Relaxed structures: Pm-3m KZnF3(100) on Fm-3m MgO(100)

1 cell of KZnF3(100) on 2 of MgO(100), with [001] along [001]; the film is strained by +3.7% and +3.7% in the plane and −2.3% along its normal. The learned potential PET-MAD placed the film on the substrate, for up to three pairs of terminations. DFT then relaxed up to 6 Å on each side of the interface, with the rest of the substrate held and the rest of the film rigid, and the same atoms of each slab alone.

The interface (15 F, 5 K, 18 Mg, 18 O and 5 Zn atoms), relaxed in r2SCAN+rVV10:
61
Lattice="2.9591 2.9591 0 -2.9591 2.9591 0 0 0 50.4" pbc="T T F"
O 1.477 1.479 6.929
Mg -0.003 2.959 6.945
Mg 2.956 2.959 6.945
O 1.477 4.438 6.929
Mg 1.477 1.479 9.034
Mg 1.477 4.439 9.034
O -0.003 2.958 9.053
O 2.956 2.959 9.053
O 1.478 1.479 11.146
Mg -0.002 2.959 11.128
Mg 2.957 2.959 11.128
O 1.478 4.438 11.146
O 0 0 13.228
Mg -1.48 1.48 13.228
Mg 1.48 1.48 13.228
O 0 2.959 13.228
Mg 0 0 15.321
O -1.48 1.48 15.321
O 1.48 1.48 15.321
Mg 0 2.959 15.321
O 0 0 17.413
Mg -1.48 1.48 17.413
Mg 1.48 1.48 17.413
O 0 2.959 17.413
Mg 0 0 19.512
O -1.48 1.48 19.513
O 1.479 1.48 19.51
Mg 0 2.959 19.512
O 0 0 21.615
Mg -1.48 1.479 21.598
Mg 1.479 1.48 21.623
O 0 2.959 21.615
O 1.479 1.48 23.645
Mg 0 0 23.733
Mg 0 2.959 23.733
O -1.48 1.48 23.816
F -0.001 0.001 25.819
F -0.001 2.959 25.819
Zn 1.478 4.439 25.8
K 1.476 1.482 27.712
F 1.478 4.438 27.743
F -0.004 2.959 29.702
F 2.954 2.958 29.702
Zn 1.475 4.439 29.707
K 1.476 1.48 31.667
F 1.476 4.439 31.667
F -0.004 2.96 33.639
F 2.955 2.96 33.639
Zn 1.476 4.439 33.639
K 1.476 1.48 35.61
F 1.476 4.439 35.61
F -0.004 2.96 37.581
F 2.955 2.96 37.581
Zn 1.476 4.439 37.581
K 1.474 1.478 39.497
F 1.476 4.44 39.548
F -0.004 2.959 41.471
F 2.955 2.962 41.472
Zn 1.473 4.438 41.533
K 1.478 1.482 43.248
F 1.473 4.442 43.472

The strained slab of Pm-3m KZnF3(100) alone (15 F, 5 K and 5 Zn atoms), relaxed in r2SCAN+rVV10:
25
Lattice="2.9591 2.9591 0 -2.9591 2.9591 0 0 0 32" pbc="T T F"
F -0.009 2.965 7.132
F 2.951 2.965 7.132
Zn 1.471 4.444 7.196
K 1.472 1.486 9.064
F 1.471 4.442 9.136
F -0.007 2.962 11.088
F 2.952 2.962 11.088
Zn 1.472 4.442 11.103
K 1.473 1.482 13.061
F 1.473 4.441 13.061
F -0.006 2.961 15.032
F 2.953 2.961 15.032
Zn 1.473 4.441 15.032
K 1.473 1.482 17.003
F 1.473 4.441 17.003
F -0.006 2.961 18.975
F 2.953 2.961 18.975
Zn 1.473 4.441 18.975
K 1.472 1.479 20.891
F 1.474 4.442 20.942
F -0.006 2.961 22.865
F 2.953 2.964 22.866
Zn 1.471 4.439 22.926
K 1.475 1.484 24.641
F 1.47 4.443 24.865

The interface (15 F, 5 K, 18 Mg, 18 O and 5 Zn atoms), relaxed in r2SCAN+rVV10:
61
Lattice="2.9591 2.9591 0 -2.9591 2.9591 0 0 0 50.4" pbc="T T F"
O 1.477 1.479 6.747
O 1.477 4.438 6.747
Mg -0.003 2.959 6.763
Mg 2.956 2.959 6.763
Mg 1.477 1.479 8.851
O -0.003 2.958 8.87
O 2.956 2.959 8.87
Mg 1.477 4.439 8.851
Mg -0.002 2.959 10.946
Mg 2.957 2.959 10.946
O 1.478 1.479 10.963
O 1.478 4.438 10.963
O 0 0 13.046
Mg -1.48 1.48 13.046
Mg 1.48 1.48 13.046
O 0 2.959 13.046
Mg 0 0 15.138
O -1.48 1.48 15.138
O 1.48 1.48 15.138
Mg 0 2.959 15.138
O 0 0 17.231
Mg -1.48 1.48 17.231
Mg 1.48 1.48 17.231
O 0 2.959 17.231
Mg 0 0 19.32
O -1.48 1.48 19.333
O 1.48 1.479 19.333
Mg 0 2.959 19.34
O 0 0 21.408
Mg -1.48 1.48 21.44
Mg 1.48 1.479 21.44
O 0 2.959 21.447
Mg 2.958 2.959 23.384
O -1.479 1.48 23.59
O -1.48 4.438 23.59
Mg 0.001 2.959 23.735
F 0.009 2.96 25.927
K -2.93 2.962 26.224
Zn 0.02 2.961 27.879
F -1.46 1.48 27.954
F -1.459 4.442 27.954
K -2.941 2.96 29.911
F 0.018 2.96 29.863
F -1.461 1.481 31.827
Zn 0.018 2.96 31.827
F -1.461 4.44 31.827
K -2.941 2.96 33.798
F 0.018 2.96 33.798
F -1.461 1.481 35.77
Zn 0.018 2.96 35.77
F -1.461 4.44 35.77
K -2.941 2.96 37.741
F 0.018 2.96 37.741
F -1.461 1.481 39.704
Zn 0.016 2.959 39.705
F -1.464 4.441 39.704
K -2.944 2.962 41.749
F 0.017 2.96 41.669
Zn 0.014 2.961 43.621
F -1.465 1.482 43.668
F -1.464 4.445 43.669

The strained slab of Pm-3m KZnF3(100) alone (15 F, 5 K and 5 Zn atoms), relaxed in r2SCAN+rVV10:
25
Lattice="2.9591 2.9591 0 -2.9591 2.9591 0 0 0 32" pbc="T T F"
F 0.012 2.96 7.135
K -2.946 2.959 7.36
F -1.465 1.478 9.133
Zn 0.012 2.956 9.073
F -1.467 4.439 9.132
K -2.945 2.958 11.108
F 0.014 2.957 11.056
F -1.466 1.478 13.023
Zn 0.014 2.958 13.023
F -1.466 4.437 13.023
K -2.945 2.958 14.994
F 0.014 2.958 14.994
F -1.466 1.478 16.966
Zn 0.014 2.958 16.966
F -1.466 4.437 16.966
K -2.945 2.958 18.937
F 0.014 2.958 18.937
F -1.465 1.479 20.9
Zn 0.011 2.957 20.901
F -1.468 4.439 20.901
K -2.948 2.959 22.945
F 0.012 2.958 22.865
Zn 0.01 2.958 24.817
F -1.47 1.479 24.864
F -1.468 4.442 24.865
